Relaxed surfaces of BaZn2O3 (Cmc21)

Miller indices refer to the conventional cell with roughly a = 10.7 Å, b = 6.2 Å, c = 5.5 Å. A slab's termination, or an adsorbate's site, needn't be the most stable one. Unless it was free, the lattice is the bulk crystal's, which may come from another functional.

A (110) slab with H added as an adsorbate (Ba4HO12Zn8, net moment 1 μB), relaxed in r2SCAN with the first 14 atoms held:
25
Lattice="5.5872 0 0 0 6.0889 0 0 0 24.7131" pbc="T T F"
Ba 0.068 1.131 6.739
O 4.93 4.784 6.65
Zn 3.119 5.01 6.997
O 2.524 0.706 7.289
O 2.02 3.803 7.97
Zn 0.095 4.109 8.323
Zn 2.872 2.16 8.567
O 4.825 2.37 8.825
O 5.511 5.352 9.854
Ba 2.753 5.318 10.102
Zn 0.063 1.207 10.198
O 1.976 1.703 10.288
O 4.769 1.508 11.926
Zn 2.856 2.004 12.016
Ba 5.558 4.006 12.282
O 2.7 3.937 12.422
O 1.997 0.871 13.397
Zn 0.058 1.09 13.657
Zn 2.887 5.267 13.796
O 4.716 5.625 14.346
O 5.281 2.679 14.745
Ba 2.946 2.071 15.422
O 1.97 4.604 15.51
Zn 5.498 4.398 15.679
H 2.425 4.934 16.295

A (110) slab with H added as an adsorbate (Ba4HO12Zn8, net moment 0.1 μB), relaxed in r2SCAN with the first 14 atoms held:
25
Lattice="5.5872 0 0 0 6.0889 0 0 0 24.7131" pbc="T T F"
Ba 0.068 1.131 6.739
O 4.93 4.784 6.65
Zn 3.119 5.01 6.997
O 2.524 0.706 7.289
O 2.02 3.803 7.97
Zn 0.095 4.109 8.323
Zn 2.872 2.16 8.567
O 4.825 2.37 8.825
O 5.511 5.352 9.854
Ba 2.753 5.318 10.102
Zn 0.063 1.207 10.198
O 1.976 1.703 10.288
O 4.769 1.508 11.926
Zn 2.856 2.004 12.016
Ba 0.004 3.953 12.13
O 2.73 3.951 12.301
O 2.007 0.876 13.408
Zn 0.052 0.9 13.558
Zn 2.833 5.179 13.852
O 4.771 5.385 14.176
O 5.325 2.283 15.098
O 2 4.437 15.42
Ba 2.622 2.108 15.592
Zn 0.131 4.548 15.622
H 5.385 1.724 15.893

A (110) slab with H added as an adsorbate (Ba4HO12Zn8, net moment 1 μB), relaxed in r2SCAN with the first 14 atoms held:
25
Lattice="5.5872 0 0 0 6.0889 0 0 0 24.7131" pbc="T T F"
Ba 0.068 1.131 6.739
O 4.93 4.784 6.65
Zn 3.119 5.01 6.997
O 2.524 0.706 7.289
O 2.02 3.803 7.97
Zn 0.095 4.109 8.323
Zn 2.872 2.16 8.567
O 4.825 2.37 8.825
O 5.511 5.352 9.854
Ba 2.753 5.318 10.102
Zn 0.063 1.207 10.198
O 1.976 1.703 10.288
O 4.769 1.508 11.926
Zn 2.856 2.004 12.016
O 2.761 3.958 12.343
Ba 5.578 3.988 12.306
O 1.975 0.888 13.381
Zn 0.031 1.019 13.639
Zn 2.817 5.235 13.845
O 4.686 5.563 14.297
O 5.182 2.571 14.712
O 1.81 4.473 15.287
Ba 2.81 2.153 15.495
Zn 5.55 4.314 15.571
H 4.664 4.215 16.871
